Relaxed structures: amorphous Mo74Ti21Zr5

A learned potential made each cell by melting and quenching, and DFT then relaxed it at 0 K.

A cell of the glass, with its volume free (Mo74Ti21Zr5), relaxed in r2SCAN:
100
Lattice="11.8418 0 0 0 11.8418 0 0 0 11.8418" pbc="T T T"
Mo 4.573 2.367 0.045
Mo 0.682 8.149 0.051
Mo 11.718 5.785 0.418
Mo 4.994 6.779 0.37
Mo 11.17 3.348 0.586
Ti 10.891 0.552 0.906
Mo 8.742 2.85 0.851
Mo 8.267 5.51 1.147
Mo 1.754 1.824 1.163
Mo 3.956 4.52 1.191
Mo 7.296 7.975 1.235
Mo 3.945 11.55 1.151
Mo 6.583 10.785 1.322
Ti 9.132 10.104 1.474
Mo 6.455 1.712 1.579
Mo 11.469 9.713 1.808
Ti 2.836 6.731 2.149
Mo 2.101 9.473 2.237
Mo 9.828 7.464 2.265
Mo 6.232 4.235 2.432
Mo 1.439 4.131 2.518
Ti 4.804 9.1 2.475
Mo 1.108 0.037 2.736
Mo 4.018 1.967 2.799
Ti 8.251 0.649 3.006
Mo 10.76 4.992 3.045
Mo 5.531 6.623 3.036
Ti 11.178 2.063 3.15
Mo 0.491 7.275 3.142
Ti 8.704 3.475 3.552
Mo 7.453 9.315 3.616
Mo 5.679 11.724 3.666
Ti 8.086 6.43 3.901
Mo 10.323 11.334 3.864
Mo 3.998 4.117 4.055
Mo 9.877 8.933 4.31
Ti 3.041 11.301 4.286
Mo 1.898 2.156 4.455
Mo 3.206 8.479 4.539
Mo 6.613 2.568 4.555
Mo 0.596 9.649 4.558
Mo 1.461 5.485 4.715
Mo 11.396 3.547 5.194
Mo 5.855 8.244 5.295
Mo 6.49 5.158 5.435
Ti 10.707 6.709 5.448
Mo 9.524 1.693 5.472
Ti 3.934 6.163 5.517
Mo 0.334 0.407 5.637
Mo 4.693 1.52 5.557
Mo 8.949 4.611 5.957
Zr 7.697 11.07 5.963
Mo 4.723 10.555 6.195
Mo 1.272 7.621 6.321
Mo 2.399 3.713 6.391
Ti 8.116 7.772 6.401
Mo 2.062 10.234 6.764
Mo 4.848 3.841 7
Zr 10.968 9.558 7.011
Ti 7.27 2.173 7.105
Ti 2.788 0.98 7.245
Mo 11.708 5.029 7.234
Mo 3.75 8.342 7.228
Mo 10.135 0.255 7.501
Mo 0.259 2.161 7.587
Mo 5.647 6.577 7.652
Mo 9.62 3.156 7.944
Mo 5.435 0.492 8.074
Ti 2.543 6.063 8.068
Mo 9.262 6.088 8.246
Ti 6.227 9.499 8.328
Mo 7.148 4.573 8.499
Mo 8.841 9.181 8.58
Mo 0.85 11.619 8.669
Mo 8.073 11.806 8.939
Mo 2.402 3.545 8.978
Zr 11.615 7.156 9.086
Mo 3.641 10.574 9.15
Mo 5.01 2.681 9.309
Mo 1.627 8.999 9.262
Mo 11.793 4.215 9.708
Mo 4.268 7.747 9.674
Mo 4.52 5.08 9.856
Ti 10.045 1.804 10.146
Mo 7.416 2.234 10.07
Zr 7.117 6.95 10.112
Mo 2.99 1.009 10.268
Ti 10.655 10.592 10.363
Mo 0.585 1.557 10.5
Ti 9.278 4.688 10.494
Mo 5.768 0.013 10.7
Mo 7.881 9.789 10.817
Mo 2.264 6.287 10.89
Zr 9.743 7.698 11.342
Mo 5.457 9.329 11.332
Ti 6.552 4.307 11.419
Mo 1.992 3.887 11.536
Ti 1.449 11.036 11.658
Mo 8.376 0.362 11.8
Mo 3.101 8.873 11.827

A cell of the glass, with its volume free (Mo74Ti21Zr5), relaxed in r2SCAN:
100
Lattice="11.821 0 0 0 11.821 0 0 0 11.821" pbc="T T T"
Mo 1.806 0.774 0.286
Mo 6.442 4.162 0.327
Ti 9.082 2.808 0.436
Ti 10.578 9.661 0.668
Mo 3.917 2.923 0.78
Mo 4.887 9.355 0.823
Mo 0.183 3.121 0.895
Mo 6.29 7.006 0.898
Mo 4.062 0.201 1.193
Mo 11.154 0.475 1.334
Mo 10.628 5.27 1.348
Ti 1.823 10.023 1.307
Mo 2.087 5.09 1.491
Ti 7.812 9.61 1.635
Mo 0.571 7.332 1.764
Mo 9.249 7.397 1.839
Mo 8.524 0.486 2.103
Mo 3.531 7.556 2.171
Ti 7.869 5.079 2.403
Mo 6.129 11.447 2.535
Mo 4.864 5.364 2.568
Zr 5.991 2.602 2.747
Mo 9.692 2.861 2.864
Mo 2.997 3.216 3.112
Mo 10.79 9.706 3.126
Mo 6.175 8.202 3.229
Mo 0.823 1.855 3.361
Ti 0.249 4.416 3.418
Mo 4.169 10.039 3.494
Mo 1.348 11.225 3.513
Mo 1.689 8.755 3.899
Mo 10.524 0.3 3.973
Mo 11.405 7.174 4.012
Ti 3.562 0.861 4.154
Mo 2.196 5.962 4.186
Mo 9.505 5.444 4.442
Mo 8.62 7.849 4.416
Ti 7.868 1.346 4.503
Zr 8.073 10.421 4.489
Mo 6.492 6.123 4.789
Mo 3.999 7.408 4.975
Mo 7.588 3.895 5.097
Ti 4.473 4.557 5.235
Zr 10.471 2.767 5.474
Ti 2.055 3.178 5.59
Mo 11.229 9.764 5.662
Mo 5.65 11.743 5.678
Mo 5.244 2.311 5.794
Mo 3.059 10.258 5.763
Mo 0.129 5.152 6.02
Ti 5.963 8.898 5.999
Zr 0.768 0.585 6.114
Ti 1.271 7.85 6.411
Mo 9.602 0.119 6.45
Mo 10.343 7.085 6.477
Mo 2.53 5.672 6.907
Mo 7.731 6.502 6.957
Ti 7.935 2.118 7.146
Mo 8.842 9.089 7.069
Mo 3.411 0.764 7.229
Mo 9.51 4.518 7.528
Mo 5.083 6.305 7.541
Mo 6.42 4.171 7.596
Mo 7.32 11.119 7.628
Mo 3.754 8.41 7.741
Ti 3.621 3.377 7.991
Ti 1.744 10.348 7.951
Mo 10.524 2.162 8.313
Mo 4.819 10.697 8.256
Mo 0.891 3.547 8.387
Mo 11.233 8.709 8.359
Mo 10.943 11.31 8.426
Mo 0.025 6.033 8.533
Mo 5.923 1.449 8.625
Mo 6.713 8.607 8.689
Mo 1.597 1.038 9.067
Mo 9.058 6.767 9.07
Mo 3.18 5.778 9.361
Mo 1.696 8.067 9.367
Mo 8.507 0.966 9.519
Mo 7.991 3.567 9.746
Mo 9.17 9.895 9.708
Ti 6.378 6.034 9.939
Mo 5.058 3.609 10.107
Mo 4.76 8.189 10.24
Mo 4.065 1.158 10.3
Mo 10.579 4.292 10.364
Ti 3.219 10.437 10.519
Mo 0.399 10.471 10.5
Ti 11.292 1.424 10.657
Mo 2.184 3.241 10.685
Ti 6.266 10.906 10.837
Ti 1.035 5.485 10.968
Zr 10.885 7.459 10.997
Mo 7.744 8.433 11.16
Mo 6.507 1.571 11.599
Mo 8.567 5.693 11.558
Mo 8.956 11.527 11.628
Mo 4.038 5.62 11.709
Ti 2.423 7.827 11.682

A cell of the glass, with its volume free (Mo74Ti21Zr5), relaxed in r2SCAN:
100
Lattice="11.8351 0 0 0 11.8351 0 0 0 11.8351" pbc="T T T"
Mo 7.575 6.361 0.02
Mo 9.266 4.327 0.062
Mo 0.457 5.079 0.055
Ti 3.674 3.99 0.439
Mo 6.668 3.609 0.533
Mo 10.128 6.864 0.89
Mo 6.922 10.78 0.897
Mo 8.976 1.458 0.96
Ti 1.723 2.604 1.241
Ti 2.355 10.706 1.341
Mo 4.527 1.282 1.362
Ti 0.841 8.063 1.592
Mo 0.044 0.627 1.718
Mo 3.874 8.392 1.727
Ti 5.094 6.018 1.759
Mo 10.921 3.47 1.894
Ti 9.564 10.692 1.91
Mo 1.905 5.547 2.077
Mo 7.118 8.468 2.085
Ti 7.094 0.94 2.689
Mo 8.398 3.233 2.668
Mo 4.906 10.94 2.694
Zr 8.117 5.827 2.879
Mo 9.953 8.219 2.985
Mo 5.856 3.692 3.064
Mo 11.403 5.735 3.084
Mo 0.216 10.217 3.131
Mo 2.518 0.692 3.215
Mo 3.306 3.647 3.341
Mo 10.093 1.053 3.63
Mo 0.638 2.658 3.737
Ti 2.622 9.495 3.811
Mo 7.968 10.404 3.834
Mo 4.83 1.451 4.197
Ti 2.965 6.603 4.178
Mo 5.486 6.388 4.279
Ti 5.349 8.999 4.396
Ti 0.571 7.79 4.464
Ti 9.981 3.625 4.764
Mo 7.867 7.899 4.873
Mo 0.612 0.056 4.958
Mo 0.889 4.736 5.148
Mo 10.327 9.637 5.1
Ti 7.337 2.182 5.247
Mo 10.183 6.529 5.234
Mo 6.468 11.434 5.405
Mo 2.542 2.311 5.636
Ti 5.036 3.836 5.628
Ti 3.48 11.212 5.622
Mo 9.215 0.505 5.856
Zr 7.695 4.948 5.958
Mo 3.559 8.288 6.323
Mo 11.474 2.182 6.365
Ti 1.315 9.686 6.488
Mo 3.381 5.389 6.626
Mo 6.038 7.305 6.708
Mo 1.126 6.556 6.846
Mo 4.936 1.068 6.863
Ti 8.151 9.681 6.943
Mo 10.916 10.991 7.124
Mo 10.495 5.005 7.308
Mo 8.858 7.174 7.373
Mo 9.032 2.739 7.455
Mo 5.645 9.964 7.46
Ti 1.755 0.695 7.652
Mo 1.133 3.746 7.719
Mo 11.151 8.132 7.818
Mo 6.511 2.828 7.996
Mo 3.648 2.896 8.102
Ti 7.787 0.321 8.198
Mo 5.449 5.245 8.154
Mo 3.35 10.483 8.463
Mo 1.943 8.034 8.79
Zr 10.99 0.978 9.077
Mo 0.639 10.388 9.194
Mo 4.943 0.502 9.322
Ti 7.871 4.879 9.306
Zr 4.555 7.993 9.25
Mo 9.669 9.668 9.321
Mo 0.529 5.895 9.419
Mo 7.294 7.659 9.406
Ti 3.02 5.201 9.501
Mo 10.619 3.843 9.615
Mo 9.828 6.559 9.934
Mo 6.84 10.204 9.851
Mo 8.482 2.34 10.153
Mo 1.511 3.117 10.205
Mo 5.08 3.158 10.252
Zr 2.296 0.63 10.818
Mo 5.356 5.69 10.819
Mo 11.731 8.035 10.778
Mo 2.33 9.319 11.029
Mo 9.162 11.51 10.957
Mo 6.607 1 11.283
Mo 4.537 10.673 11.449
Mo 11.193 2.095 11.527
Mo 2.872 6.855 11.655
Mo 5.741 8.358 11.732
Mo 8.794 8.833 11.718
Mo 11.547 10.566 11.725

A cell of the glass, with its volume free (Mo74Ti21Zr5), relaxed in r2SCAN:
100
Lattice="11.8355 0 0 0 11.8355 0 0 0 11.8355" pbc="T T T"
Mo 1.346 8.622 0.301
Mo 10.556 8.629 0.28
Ti 4.157 9.412 0.338
Mo 1.258 1.718 0.519
Mo 5.766 7.054 0.514
Mo 7.378 4.993 0.761
Zr 6.074 2.417 0.857
Mo 2.952 3.568 0.924
Mo 8.507 7.397 1.03
Mo 3.922 0.633 1.071
Mo 9.135 3.043 1.297
Ti 1.749 11.198 1.493
Mo 11.587 4.108 1.579
Mo 6.43 11.404 1.564
Mo 1.667 5.907 1.839
Mo 8.863 10.554 1.805
Mo 10.812 1.035 2.012
Mo 4.824 4.816 2.052
Mo 11.445 7.179 2.444
Mo 3.94 7.275 2.396
Ti 6.383 9.038 2.443
Mo 11.322 10.051 2.371
Mo 9.433 5.533 2.665
Ti 1.959 8.984 2.917
Mo 8.316 1.15 2.986
Ti 6.874 6.515 3.101
Mo 4.126 10.795 3.085
Ti 3.468 1.99 3.183
Mo 0.927 2.723 3.204
Mo 7.291 3.724 3.18
Mo 9.091 8.59 3.407
Mo 5.84 1.311 3.717
Mo 2.897 4.587 3.865
Ti 10.148 3.365 4.053
Zr 1.123 0.052 4.252
Mo 7.071 10.784 4.514
Ti 9.922 11.119 4.486
Ti 0.283 5.555 4.574
Mo 4.622 8.873 4.622
Mo 2.357 7.16 4.693
Mo 4.984 6.238 4.864
Ti 11.621 8.607 4.903
Mo 9.629 6.606 5.001
Ti 5.448 3.716 5.245
Mo 7.73 5.028 5.327
Mo 6.974 7.861 5.507
Mo 8.168 2.184 5.56
Mo 2.272 9.78 5.624
Mo 4.071 11.626 5.602
Ti 0.905 3.216 5.848
Mo 3.358 2.241 5.852
Ti 10.747 1.419 5.98
Mo 9.051 9.101 6.27
Mo 3 5.19 6.429
Mo 8.61 11.616 6.649
Ti 6.127 1.314 6.69
Mo 10.133 4.275 6.672
Mo 5.805 10.238 6.805
Mo 11.397 10.377 6.86
Mo 1.4 0.618 6.993
Mo 4.09 7.899 7.215
Mo 1.494 7.711 7.287
Mo 5.781 5.951 7.543
Mo 10.841 7.382 7.469
Mo 8.47 6.454 7.571
Mo 7.298 3.913 7.842
Mo 0.65 5.216 7.858
Mo 4.708 3.461 8
Mo 2.374 10.447 8.141
Mo 11.61 2.672 8.331
Mo 2.328 3.001 8.284
Mo 7.064 8.47 8.265
Mo 4.178 0.591 8.439
Mo 8.877 2.093 8.384
Mo 10.604 0.262 8.72
Ti 7.245 11.394 8.834
Mo 3.045 5.626 8.954
Mo 9.555 9.86 9.111
Mo 10.123 4.811 9.166
Mo 4.869 9.881 9.242
Mo 0.211 9.247 9.405
Ti 6.24 2.014 9.626
Mo 1.254 1.031 9.712
Mo 2.676 8.346 9.76
Mo 5.126 7.388 9.9
Mo 9.631 7.513 9.971
Mo 7.519 6.158 10.139
Mo 0.495 6.764 10.202
Ti 5.339 4.653 10.494
Mo 3.588 2.245 10.621
Mo 8.204 3.555 10.575
Ti 1.087 4.156 10.66
Mo 2.595 11.056 10.747
Ti 10.723 2.414 10.994
Mo 5.457 11.772 10.955
Zr 7.306 9.361 11.142
Zr 8.435 0.614 11.396
Zr 11.343 11.225 11.425
Ti 3.167 6.292 11.585
Ti 10.236 5.404 11.717

A cell of the glass, with its volume free (Mo74Ti21Zr5), relaxed in r2SCAN:
100
Lattice="11.8365 0 0 0 11.8365 0 0 0 11.8365" pbc="T T T"
Mo 0.289 3.618 0.164
Ti 6.32 9.121 0.19
Mo 1.981 6.047 0.323
Mo 3.501 10.203 0.334
Ti 2.922 1.804 0.497
Mo 6.812 6.384 0.505
Mo 8.681 10.905 0.526
Ti 7.419 3.747 0.611
Mo 5.445 0.081 0.97
Mo 4.582 4.596 0.955
Mo 9.596 5.121 0.975
Ti 11.559 6.9 1.307
Ti 0.254 10.198 1.304
Ti 9.819 2.114 1.43
Ti 0.532 1.291 1.684
Mo 4.541 7.135 1.657
Mo 7.295 1.496 2.022
Mo 2.072 4.216 2.03
Mo 9.655 9.019 1.962
Mo 2.92 11.599 2.34
Mo 4.739 2.571 2.402
Mo 4.926 9.713 2.613
Mo 7.226 8.133 2.706
Zr 2.221 8.311 2.734
Mo 7.377 10.743 2.759
Mo 10.196 11.548 2.836
Mo 11.343 4.078 2.856
Mo 6.617 5.41 3.025
Ti 9.504 6.462 3.363
Mo 2.253 2.091 3.531
Mo 8.91 3.515 3.453
Mo 11.349 8.734 3.827
Mo 0.941 11.12 3.771
Ti 5.087 0.507 3.931
Mo 3.734 4.843 3.854
Ti 0.677 6.101 4.123
Mo 4.939 7.592 4.157
Ti 11.228 1.836 4.312
Ti 6.479 3.017 4.357
Mo 8.316 0.608 4.454
Ti 9.061 9.519 4.714
Ti 3.644 10.017 4.988
Mo 6.46 10.068 5.149
Mo 7.454 7.377 5.186
Mo 1.412 3.799 5.518
Mo 8.232 4.853 5.5
Mo 1.852 0.703 5.627
Ti 4.033 2.651 5.616
Mo 10.772 4.345 5.56
Mo 5.454 5.474 5.612
Mo 2.852 6.869 5.563
Ti 1.112 9.135 5.746
Mo 10.998 11.492 5.669
Mo 6.339 0.996 6.148
Mo 9.895 7.01 6.065
Ti 8.878 2.369 6.358
Ti 5.347 8.135 6.808
Mo 10.721 9.244 6.949
Ti 8.803 11.515 7.038
Mo 11.505 1.874 7.189
Mo 6.417 3.736 7.185
Mo 3.068 4.651 7.195
Zr 0.411 6.384 7.217
Zr 4.122 11.706 7.348
Mo 2.856 8.607 7.392
Mo 8.136 8.844 7.463
Mo 2.284 2.173 7.831
Mo 7.441 6.196 7.767
Mo 6.332 10.379 7.887
Mo 1.576 11.329 8.021
Mo 9.824 4.682 8.053
Mo 4.72 6.196 8.409
Mo 6.948 1.014 8.624
Mo 4.776 2.492 8.603
Mo 0.376 3.95 8.761
Ti 11.071 11.112 8.896
Mo 9.743 1.506 9.025
Mo 9.872 7.587 8.979
Mo 0.747 8.788 8.953
Mo 2.224 6.578 9.262
Mo 7.752 3.306 9.358
Zr 3.971 9.33 9.614
Mo 6.721 7.793 9.695
Mo 8.538 10.281 9.859
Mo 3.573 0.712 10.023
Mo 0.765 1.677 10.078
Mo 5.839 4.813 10.2
Mo 8.494 5.676 10.27
Zr 2.912 3.98 10.362
Mo 11.522 6.07 10.382
Mo 6.057 11.107 10.394
Mo 10.017 3.442 10.757
Mo 1.407 10.986 10.752
Mo 4.292 6.887 11.041
Mo 10.913 9.086 11.03
Ti 7.984 1.194 11.195
Mo 5.513 2.24 11.282
Mo 10.717 0.355 11.389
Mo 1.661 8.388 11.467
Mo 8.927 7.72 11.787

A cell of the glass, with its volume free (Mo74Ti21Zr5), relaxed in r2SCAN:
100
Lattice="11.8285 0 0 0 11.8285 0 0 0 11.8285" pbc="T T T"
Ti 8.667 7.115 0.004
Mo 5.407 3.671 0.071
Mo 0.82 4.259 0.054
Ti 3.669 8.551 0.08
Mo 8.076 4.68 0.447
Ti 7.009 11.677 0.469
Mo 10.198 2.776 0.584
Mo 5.809 6.257 0.605
Mo 2.754 1.937 0.809
Mo 11.717 10.888 0.771
Mo 6.28 8.94 0.898
Mo 10.648 5.441 1.243
Mo 4.497 11.2 1.321
Mo 11.032 8.187 1.379
Mo 8.939 9.717 1.418
Mo 7.575 2.136 1.542
Mo 1.485 6.604 1.488
Mo 0.178 1.428 1.703
Ti 3.42 4.439 1.806
Mo 1.909 9.302 2.019
Mo 5.04 1.941 2.287
Mo 9.496 0.378 2.359
Mo 4.149 7.092 2.413
Mo 0.525 4.028 2.646
Mo 2.302 0.028 2.687
Zr 6.293 4.636 2.806
Mo 9.211 3.703 2.918
Mo 8.953 6.621 2.941
Mo 7.047 11.091 2.93
Mo 6.818 8.015 3.206
Mo 11.704 10.449 3.214
Mo 4.583 9.528 3.259
Mo 11.648 7.235 3.6
Mo 2.336 2.415 3.689
Ti 9.34 9.195 3.902
Mo 10.913 2.207 4.064
Mo 2.194 5.286 4.162
Ti 2.418 7.874 4.311
Zr 4.793 0.364 4.453
Zr 7.485 2.074 4.545
Mo 5.003 6.16 4.777
Mo 4.322 3.439 4.915
Ti 10.767 4.941 4.886
Mo 2.578 10.512 4.913
Mo 9.702 11.814 4.885
Mo 7.752 5.155 4.962
Mo 0.672 0.766 5.225
Mo 6.985 10.503 5.284
Ti 0.078 9.519 5.519
Mo 7.599 7.704 5.669
Mo 4.997 8.557 5.753
Mo 10.155 7.291 5.915
Mo 1.245 3.73 6.034
Mo 0.909 6.707 6.237
Ti 2.972 1.438 6.32
Ti 10.239 2.686 6.621
Mo 9.322 9.58 6.63
Mo 3.405 6.012 6.708
Mo 5.964 4.221 6.813
Mo 2.485 8.762 6.909
Mo 5.646 1.607 6.96
Mo 8.152 0.309 7.061
Mo 8.727 5.207 7.217
Ti 10.926 11.683 7.265
Zr 4.544 10.971 7.438
Mo 1.575 11.214 7.416
Mo 6.265 6.67 7.539
Mo 3.476 3.402 7.754
Mo 11.241 5.584 7.798
Mo 7.962 2.825 8.028
Ti 6.858 9.417 8.016
Mo 0.766 2.092 8.108
Ti 11.704 8.784 8.304
Mo 4.356 8.171 8.573
Ti 8.992 7.519 8.84
Mo 1.357 4.574 9.005
Mo 9.377 10.623 9
Mo 2.047 7.067 9.139
Mo 9.919 1.529 9.207
Mo 5.539 2.778 9.271
Ti 4.557 5.385 9.32
Mo 7.005 0.342 9.439
Mo 3.026 0.974 9.366
Mo 2.607 9.885 9.432
Mo 7.271 5.115 9.724
Mo 0.264 11.299 9.814
Zr 10.113 4.268 9.893
Ti 6.222 7.553 10.217
Ti 5.201 10.325 10.389
Ti 3.028 3.368 10.577
Ti 11.576 6.598 10.594
Mo 7.832 9.653 10.697
Ti 0.466 1.866 10.795
Mo 7.765 2.434 10.785
Mo 10.436 9.157 10.865
Mo 4.944 1.14 11.201
Mo 1.138 8.724 11.158
Mo 2.999 5.993 11.367
Ti 9.579 0.244 11.454
Mo 2.39 11.345 11.573
